Relaxed point defects in NaAgSb2 (Pna21)

Each is one defect in a periodic cell, named by the atoms that it adds and removes. Nearby atoms may have rearranged, and its site needn't be the most stable one. Unless it was free, the lattice is the bulk crystal's, which may come from another functional.

Sb in place of one Na atom (Ag16Na15Sb33, charge +2), loosely relaxed in r2SCAN:
64
Lattice="0 12.6035 0 -11.3612 6.3018 0 0 6.3018 12.4596" pbc="T T T"
Sb -1.643 3.553 0.1
Sb -7.332 5.822 0.199
Sb -1.679 9.929 0.154
Sb -7.373 12.143 0.156
Ag -9.717 13.343 1.194
Ag -4.015 15.03 1.248
Ag -9.695 6.973 1.256
Ag -4.046 8.788 1.303
Sb -11.298 11.038 2.13
Sb -11.337 17.385 2.25
Sb -5.599 4.65 2.276
Na -1.196 7.799 2.292
Sb -5.71 10.954 2.292
Na -1.223 14.126 2.373
Na -6.863 14.189 2.393
Na -6.879 7.865 2.458
Sb -9.67 15.289 3.213
Sb -3.984 6.79 3.295
Sb -9.722 8.942 3.27
Sb -4.02 13.049 3.268
Ag -1.586 5.546 4.283
Ag -7.415 10.181 4.404
Ag -1.679 11.84 4.367
Ag -7.317 16.478 4.351
Sb -0.119 7.877 5.271
Sb -0.067 14.051 5.321
Sb -5.719 7.949 5.405
Sb -5.678 14.285 5.361
Na -4.505 11.002 5.516
Na -10.147 17.312 5.495
Na -4.494 17.408 5.573
Sb -10.244 11.27 5.668
Sb -1.707 16.172 6.327
Sb -7.317 12.189 6.405
Sb -7.372 18.446 6.388
Sb -1.713 9.984 6.489
Ag -9.69 13.493 7.374
Ag -9.697 19.657 7.431
Ag -4.058 8.757 7.514
Ag -4.111 15.053 7.515
Sb -11.354 11.058 8.444
Sb -11.265 17.415 8.434
Sb -5.636 10.961 8.534
Na -1.201 14.083 8.548
Sb -5.683 17.257 8.513
Na -1.223 7.871 8.644
Na -6.871 20.476 8.64
Na -6.862 14.165 8.707
Sb -3.997 13.072 9.535
Sb -9.675 15.287 9.464
Sb -4.029 19.361 9.499
Sb -9.678 21.562 9.488
Ag -1.622 11.849 10.541
Ag -7.315 10.138 10.623
Ag -7.324 16.429 10.629
Ag -1.681 18.274 10.681
Sb -0.085 14.128 11.525
Sb -11.331 14.073 11.557
Sb -5.703 20.537 11.623
Sb -5.692 14.24 11.658
Na -10.147 17.369 11.675
Na -4.455 11.029 11.788
Na -4.513 17.317 11.765
Na -10.124 23.587 11.784

Sb in place of one Ag atom (Ag15Na16Sb33, charge +2), loosely relaxed in r2SCAN:
64
Lattice="0 12.6035 0 -11.3612 6.3018 0 0 6.3018 12.4596" pbc="T T T"
Sb -7.304 5.86 0.066
Sb -1.603 3.644 0.201
Sb -1.706 9.931 0.19
Sb -7.361 12.19 0.17
Sb -8.888 8.418 0.406
Ag -9.684 13.412 1.182
Ag -3.996 15.048 1.283
Ag -4.054 8.802 1.367
Sb -11.16 11.095 2.17
Sb -11.282 17.399 2.168
Sb -5.692 4.686 2.267
Sb -5.69 10.962 2.323
Na -1.188 7.865 2.369
Na -1.148 14.082 2.365
Na -6.887 14.173 2.465
Na -6.861 7.698 2.654
Sb -9.706 15.289 3.25
Sb -3.993 6.748 3.283
Sb -9.682 8.929 3.332
Sb -4.018 13.085 3.291
Ag -1.577 5.556 4.269
Ag -1.663 11.809 4.266
Ag -7.324 10.115 4.433
Ag -7.352 16.458 4.402
Sb -0.05 7.781 5.306
Sb -0.146 14.079 5.365
Sb -5.708 14.256 5.408
Sb -5.679 7.904 5.468
Na -10.152 11.022 5.524
Na -4.485 11.043 5.546
Na -10.183 17.364 5.46
Na -4.494 17.34 5.554
Sb -1.696 9.869 6.333
Sb -7.353 12.136 6.393
Sb -1.671 16.258 6.389
Sb -7.369 18.42 6.448
Ag -9.7 13.309 7.395
Ag -4.028 8.753 7.536
Ag -4.037 15.084 7.507
Ag -9.752 19.638 7.453
Sb -0.029 11.118 8.372
Na -1.225 7.712 8.454
Sb -5.66 10.954 8.514
Sb -11.276 11.091 8.459
Na -1.202 14.198 8.628
Sb -5.679 17.203 8.588
Na -6.891 14.136 8.671
Na -6.893 20.461 8.667
Sb -9.739 15.332 9.316
Sb -3.989 13.06 9.463
Sb -4.037 19.376 9.544
Sb -9.712 21.561 9.521
Ag -1.701 18.064 10.503
Ag -7.359 10.103 10.568
Ag -1.642 11.884 10.56
Ag -7.404 16.331 10.744
Sb -11.354 14.155 11.506
Na -10.172 17.594 11.491
Sb -0.106 14.137 11.586
Sb -5.566 14.254 11.624
Na -4.419 10.938 11.691
Sb -5.701 20.58 11.659
Na -10.172 23.698 11.774
Na -4.488 17.41 11.869

Sb in place of one Ag atom (Ag15Na16Sb33, charge +4), loosely relaxed in r2SCAN:
64
Lattice="0 12.6035 0 -11.3612 6.3018 0 0 6.3018 12.4596" pbc="T T T"
Sb -1.686 9.905 0.05
Sb -7.212 5.7 0.054
Sb -7.363 12.128 0.165
Sb -1.612 3.592 0.261
Ag -9.653 13.439 1.167
Ag -4.016 14.965 1.196
Sb -9.8 6.913 1.26
Ag -4.025 8.768 1.261
Sb -5.608 4.646 2.235
Na -1.187 7.741 2.229
Sb -11.151 11.104 2.184
Sb -5.66 10.936 2.263
Sb -0.229 11.108 2.286
Na -6.797 7.878 2.413
Na -6.883 14.185 2.404
Sb -3.973 6.765 3.249
Sb -9.697 15.38 3.18
Sb -4.05 13.068 3.252
Na -1.879 15.251 3.284
Sb -9.711 8.968 3.405
Ag -1.585 5.602 4.302
Ag -7.305 16.468 4.347
Ag -7.273 10.109 4.422
Ag -1.713 12.051 4.456
Sb -0.058 7.88 5.227
Sb -5.669 7.916 5.394
Sb -5.709 14.256 5.372
Na -4.499 11.042 5.523
Na -10.181 11.16 5.511
Sb -0.03 14.071 5.456
Na -4.45 17.382 5.571
Na -10.061 17.163 5.659
Sb -1.691 9.962 6.354
Sb -7.383 12.164 6.357
Sb -1.644 16.245 6.445
Sb -7.326 18.418 6.386
Ag -9.701 13.422 7.362
Ag -4.023 8.786 7.489
Ag -4.039 15.056 7.5
Ag -9.678 19.527 7.515
Na -1.197 7.715 8.379
Sb -11.209 11.091 8.443
Sb -5.684 10.971 8.458
Sb -0.009 11.067 8.485
Sb -5.637 17.244 8.516
Na -6.879 14.191 8.621
Na -6.848 20.456 8.588
Na -1.242 14.154 8.656
Sb -4.041 13.063 9.517
Sb -9.691 15.278 9.467
Sb -4.001 19.391 9.479
Sb -9.678 21.509 9.466
Ag -7.327 10.044 10.511
Ag -1.639 18.129 10.462
Ag -1.664 11.833 10.616
Ag -7.331 16.445 10.617
Sb -0.098 7.785 11.519
Sb -0.065 14.078 11.543
Na -4.369 10.841 11.618
Sb -5.699 14.276 11.619
Na -10.137 17.418 11.641
Sb -5.715 20.52 11.601
Na -4.481 17.398 11.774
Na -10.08 23.323 11.822

Sb in place of one Ag atom (Ag15Na16Sb33, charge +1, atomic moments summing to 0.5 μB), loosely relaxed in r2SCAN:
64
Lattice="0 12.6035 0 -11.3612 6.3018 0 0 6.3018 12.4596" pbc="T T T"
Sb -7.246 5.816 0.096
Sb -8.827 8.288 0.134
Sb -1.666 3.687 0.205
Sb -1.683 9.941 0.204
Sb -7.364 12.181 0.181
Ag -9.699 13.387 1.202
Ag -4.001 15.06 1.299
Ag -4.027 8.806 1.378
Sb -11.196 11.09 2.196
Sb -11.248 17.412 2.181
Sb -5.624 4.676 2.311
Sb -5.686 10.951 2.325
Na -1.137 14.096 2.34
Na -1.177 7.858 2.381
Na -6.874 14.18 2.458
Na -6.905 7.675 2.633
Sb -3.98 6.779 3.323
Sb -9.682 8.902 3.27
Sb -4.013 13.077 3.29
Sb -9.695 15.286 3.261
Ag -1.583 5.566 4.299
Ag -1.64 11.841 4.275
Ag -7.354 10.111 4.415
Ag -7.343 16.464 4.396
Sb -0.045 7.791 5.321
Sb -0.112 14.126 5.355
Sb -5.708 14.252 5.411
Sb -5.706 7.914 5.467
Na -10.157 10.98 5.519
Na -4.491 11.035 5.535
Na -10.193 17.383 5.455
Na -4.498 17.348 5.569
Sb -1.7 9.886 6.334
Sb -7.362 12.136 6.392
Sb -1.691 16.252 6.404
Sb -7.388 18.421 6.441
Ag -9.708 13.303 7.408
Ag -4.035 8.738 7.534
Ag -4.05 15.08 7.512
Ag -9.748 19.666 7.45
Sb -0.023 11.131 8.364
Na -1.241 7.729 8.472
Sb -5.662 10.943 8.5
Sb -11.295 11.095 8.461
Na -1.197 14.194 8.62
Sb -5.703 17.201 8.568
Na -6.911 14.108 8.726
Na -6.896 20.448 8.676
Sb -3.982 13.046 9.434
Sb -9.777 15.322 9.357
Sb -4.045 19.351 9.539
Sb -9.706 21.582 9.524
Ag -1.686 18.096 10.531
Ag -7.347 10.104 10.573
Ag -1.642 11.903 10.55
Ag -7.355 16.362 10.726
Sb -0.136 7.885 11.497
Na -10.192 17.56 11.54
Sb -5.493 14.214 11.641
Sb -0.094 14.15 11.583
Na -4.426 10.953 11.687
Sb -5.697 20.57 11.665
Na -10.15 23.771 11.764
Na -4.481 17.399 11.869

Sb in place of one Ag atom (Ag15Na16Sb33, charge +3, atomic moments summing to 0.5 μB), loosely relaxed in r2SCAN:
64
Lattice="0 12.6035 0 -11.3612 6.3018 0 0 6.3018 12.4596" pbc="T T T"
Sb -1.7 9.891 0.047
Sb -7.194 5.683 0.056
Sb -7.365 12.132 0.152
Sb -1.626 3.597 0.26
Ag -4.035 8.76 1.249
Ag -9.661 13.427 1.167
Ag -4.021 14.97 1.209
Sb -9.783 6.923 1.276
Sb -5.58 4.633 2.249
Sb -5.67 10.934 2.246
Sb -11.195 11.135 2.187
Na -1.19 7.762 2.256
Sb -0.202 11.086 2.266
Na -6.82 7.869 2.409
Na -6.879 14.174 2.411
Sb -4.045 13.044 3.247
Sb -9.692 15.363 3.187
Sb -3.985 6.779 3.261
Na -1.883 15.252 3.283
Sb -9.72 9.038 3.428
Ag -1.6 5.617 4.325
Ag -7.303 16.466 4.347
Ag -7.286 10.139 4.407
Ag -1.69 12.033 4.431
Sb -0.046 7.879 5.255
Sb -5.692 7.926 5.391
Sb -0.036 14.08 5.447
Sb -5.698 14.259 5.371
Na -4.493 11.032 5.517
Na -10.175 11.177 5.53
Na -10.093 17.217 5.61
Na -4.456 17.386 5.573
Sb -1.682 9.954 6.362
Sb -7.36 12.164 6.368
Sb -1.648 16.247 6.441
Sb -7.344 18.421 6.384
Ag -9.686 13.409 7.384
Ag -4.02 8.766 7.473
Ag -4.035 15.058 7.49
Ag -9.688 19.544 7.507
Na -1.188 7.717 8.405
Sb -5.658 10.961 8.457
Sb -11.215 11.087 8.45
Sb -5.641 17.245 8.506
Sb -11.354 17.367 8.481
Na -1.231 14.145 8.637
Na -6.867 14.186 8.626
Na -6.846 20.455 8.587
Sb -4.025 13.06 9.505
Sb -9.69 15.271 9.47
Sb -3.997 19.379 9.471
Sb -9.679 21.512 9.466
Ag -7.31 10.037 10.509
Ag -1.641 18.129 10.474
Ag -1.665 11.832 10.607
Ag -7.331 16.445 10.608
Sb -0.106 7.778 11.523
Sb -0.07 14.073 11.542
Na -4.383 10.858 11.621
Sb -5.704 14.254 11.614
Sb -5.699 20.517 11.596
Na -10.152 17.391 11.657
Na -4.487 17.382 11.761
Na -10.078 23.328 11.827

One interstitial Na atom (Ag32Na33Sb64, charge +1), relaxed in r2SCAN:
129
Lattice="-11.3612 0 12.4596 11.3612 0 12.4596 -11.3612 12.6035 0" pbc="T T T"
Sb -11.321 11.105 2.229
Sb -5.646 4.644 2.262
Na -1.212 1.558 2.407
Na -6.88 7.877 2.411
Sb -4.005 6.753 3.236
Sb -9.685 9.002 3.277
Ag -7.31 10.233 4.281
Ag -13.057 11.876 4.335
Ag -7.336 3.875 4.376
Ag -1.656 5.606 4.377
Na -10.233 11.281 5.308
Sb -5.748 1.641 5.367
Sb -0.097 1.555 5.362
Sb -11.39 7.818 5.371
Sb -5.654 7.938 5.351
Na -4.487 4.705 5.5
Sb -1.683 3.662 6.409
Sb -7.316 5.862 6.437
Sb -13.013 9.929 6.384
Sb -7.335 12.2 6.363
Na -8.095 9.142 6.938
Ag 1.646 0.768 7.426
Ag -4.017 2.392 7.443
Ag -9.851 6.888 7.522
Ag -4.053 8.741 7.5
Sb -11.272 11.096 8.427
Sb -5.582 4.618 8.489
Sb -11.365 4.752 8.526
Sb 0.046 4.809 8.488
Sb -16.988 10.949 8.491
Sb -5.636 10.936 8.492
Na -6.878 1.562 8.643
Na -1.194 1.578 8.629
Na -1.214 7.864 8.642
Na 4.479 1.579 8.652
Na -12.609 7.876 8.66
Sb -3.998 0.456 9.489
Sb 7.332 0.466 9.502
Sb -9.687 2.665 9.527
Sb 1.664 2.69 9.502
Sb -4.042 6.784 9.503
Na -7.647 6.675 9.562
Sb -9.765 8.953 9.578
Ag -7.315 10.053 10.54
Ag -7.29 3.79 10.647
Ag 4.029 3.861 10.593
Ag -13.046 5.574 10.624
Ag -1.671 5.596 10.589
Ag -18.689 10.167 10.585
Ag -12.985 11.881 10.557
Ag -1.659 11.88 10.585
Sb -11.42 1.5 11.602
Sb -0.039 1.505 11.592
Sb -5.689 1.628 11.608
Sb 5.608 1.632 11.601
Sb -11.453 7.764 11.646
Sb -0.047 7.81 11.603
Sb -17.109 7.944 11.594
Sb -5.716 7.936 11.625
Na 1.197 4.742 11.738
Na -15.834 11.003 11.735
Na -10.148 4.648 11.819
Na -4.452 4.728 11.776
Na -10.159 11.048 11.753
Na -4.484 11.025 11.762
Sb -13.047 3.608 12.633
Sb -1.651 3.626 12.614
Sb 4.004 5.824 12.628
Sb -13.024 9.929 12.616
Sb -1.668 9.922 12.617
Sb -18.701 12.132 12.622
Sb -7.352 12.091 12.608
Sb -7.329 5.791 12.703
Ag -9.716 0.717 13.698
Ag 1.659 0.707 13.693
Ag -4.002 2.434 13.705
Ag 7.306 2.431 13.703
Ag -9.729 6.984 13.725
Ag 1.645 7.011 13.701
Ag -15.39 8.726 13.679
Ag -4.03 8.754 13.735
Sb -11.339 4.79 14.727
Sb 0.055 4.796 14.711
Sb -16.952 10.972 14.694
Sb -5.642 10.952 14.726
Sb -11.305 11.095 14.71
Na -1.177 1.561 14.846
Sb -5.583 4.634 14.757
Na -6.879 1.577 14.864
Na 4.465 1.559 14.866
Na -12.569 7.892 14.898
Na -6.881 7.881 14.89
Na -1.192 7.863 14.858
Sb -3.984 0.479 15.732
Sb 7.327 0.475 15.732
Sb -9.703 2.687 15.744
Sb 1.67 2.678 15.737
Sb -9.696 8.975 15.741
Sb -4.003 6.784 15.755
Ag -7.325 3.867 16.823
Ag -1.636 5.585 16.823
Ag -7.331 10.162 16.828
Ag -12.994 11.884 16.826
Sb -0.036 1.5 17.833
Sb -5.69 1.678 17.802
Sb -11.408 7.814 17.843
Sb -5.739 7.944 17.838
Na 1.213 4.694 17.994
Na -10.166 4.755 17.974
Na -4.463 4.766 18.035
Na -15.823 11.046 18.01
Na -10.158 11.018 17.987
Na -4.485 11.02 17.99
Sb -1.663 3.612 18.842
Sb -7.353 5.82 18.864
Sb -13.028 9.926 18.86
Sb -7.352 12.12 18.866
Ag 1.647 0.703 19.937
Ag -4.032 2.442 19.942
Ag -9.716 7.011 19.937
Ag -4.037 8.737 19.934
Sb -11.312 11.098 20.943
Sb -5.637 4.648 20.959
Na -1.21 1.541 21.087
Na -6.892 7.874 21.1
Sb -4.029 6.77 21.969
Sb -9.697 8.981 21.969
Na -4.499 4.718 24.22
Na -10.155 11.04 24.192

One Na vacancy (Ag32Na31Sb64, charge -1), relaxed in r2SCAN:
127
Lattice="-11.3612 0 12.4596 11.3612 0 12.4596 -11.3612 12.6035 0" pbc="T T T"
Sb -11.312 11.117 2.244
Sb -5.622 4.661 2.259
Na -1.181 1.607 2.425
Na -6.888 7.874 2.411
Sb -4.016 6.781 3.281
Sb -9.702 8.993 3.268
Ag -7.313 3.859 4.361
Ag -1.637 5.593 4.376
Ag -7.328 10.166 4.358
Ag -12.987 11.93 4.378
Sb -0.034 1.531 5.381
Sb -5.716 1.653 5.372
Sb -11.407 7.816 5.367
Sb -5.741 7.953 5.367
Na -4.447 4.725 5.54
Na -10.161 11.069 5.493
Sb -1.615 3.654 6.38
Sb -7.344 5.826 6.398
Sb -13.024 9.931 6.385
Sb -7.343 12.129 6.397
Ag 1.649 0.711 7.47
Ag -3.971 2.453 7.457
Ag -9.717 7.012 7.468
Ag -4.027 8.733 7.467
Sb 0.09 4.799 8.427
Sb -5.619 4.658 8.489
Sb -11.314 4.799 8.475
Sb -16.983 10.966 8.492
Sb -5.623 10.959 8.492
Sb -11.31 11.098 8.472
Na -6.862 1.596 8.626
Na -1.19 1.577 8.62
Na 4.475 1.575 8.643
Na -1.185 7.835 8.593
Na -12.569 7.87 8.638
Na -6.88 7.876 8.644
Sb -4.005 0.487 9.502
Sb 7.345 0.483 9.507
Sb -9.697 2.683 9.507
Sb 1.669 2.681 9.501
Sb -4.006 6.775 9.504
Sb -9.698 8.981 9.506
Ag -1.624 5.541 10.525
Ag -7.325 3.866 10.587
Ag 4.033 3.864 10.583
Ag -13.012 5.589 10.591
Ag -18.699 10.172 10.584
Ag -7.324 10.164 10.586
Ag -13.008 11.893 10.586
Ag -1.651 11.9 10.593
Sb -11.407 1.516 11.609
Sb -0.043 1.508 11.596
Sb -5.736 1.649 11.598
Sb 5.624 1.649 11.6
Sb -11.406 7.81 11.603
Sb -0.065 7.812 11.582
Sb -5.732 7.945 11.599
Sb -17.099 7.954 11.59
Na 1.205 4.749 11.714
Na -10.155 11.045 11.73
Na -10.161 4.718 11.773
Na -4.476 4.719 11.754
Na -15.854 11.031 11.753
Na -4.482 11.021 11.755
Sb -13.021 3.637 12.628
Sb -1.663 3.622 12.606
Sb -7.346 5.825 12.631
Sb 4.015 5.827 12.624
Sb -13.026 9.926 12.615
Sb -1.668 9.932 12.619
Sb -18.721 12.144 12.637
Sb -7.346 12.129 12.629
Ag 1.644 0.71 13.698
Ag -4.041 2.444 13.704
Ag 7.333 2.436 13.697
Ag -9.725 6.998 13.71
Ag 1.638 7.021 13.68
Ag -15.404 8.74 13.702
Ag -4.04 8.744 13.706
Ag -9.72 0.782 13.754
Sb -5.627 4.658 14.726
Sb -11.322 4.808 14.742
Sb 0.049 4.8 14.694
Sb -16.994 10.964 14.719
Sb -5.628 10.962 14.725
Sb -11.308 11.095 14.702
Na -6.919 1.604 14.881
Na -1.2 1.568 14.855
Na 4.484 1.576 14.878
Na -12.57 7.865 14.87
Na -6.89 7.873 14.878
Na -1.201 7.872 14.857
Sb -4.018 0.48 15.733
Sb 7.358 0.479 15.735
Sb 1.666 2.684 15.734
Sb -4.018 6.786 15.741
Sb -9.701 8.973 15.741
Sb -9.708 2.739 15.816
Ag -7.347 3.878 16.819
Ag -1.65 5.591 16.813
Ag -7.323 10.155 16.824
Ag -13.01 11.89 16.809
Sb -0.05 1.511 17.827
Sb -5.74 1.651 17.822
Sb -11.402 7.765 17.829
Sb -5.758 7.926 17.845
Na -4.506 4.738 17.989
Na 1.206 4.744 17.959
Na -15.831 11.019 17.988
Na -10.161 11.022 17.975
Na -4.477 11.008 17.971
Sb -1.67 3.628 18.844
Sb -7.424 5.798 18.831
Sb -13.021 9.904 18.82
Sb -7.342 12.134 18.856
Ag 1.64 0.707 19.929
Ag -4.053 2.453 19.935
Ag -9.732 6.968 19.896
Ag -4.038 8.742 19.932
Sb -5.652 4.672 20.935
Sb -11.33 11.095 20.928
Na -1.204 1.569 21.094
Na -6.902 7.858 21.084
Sb -4.017 6.779 21.962
Sb -9.708 8.981 21.957
Na -4.477 4.712 24.199
Na -10.167 11.071 24.195
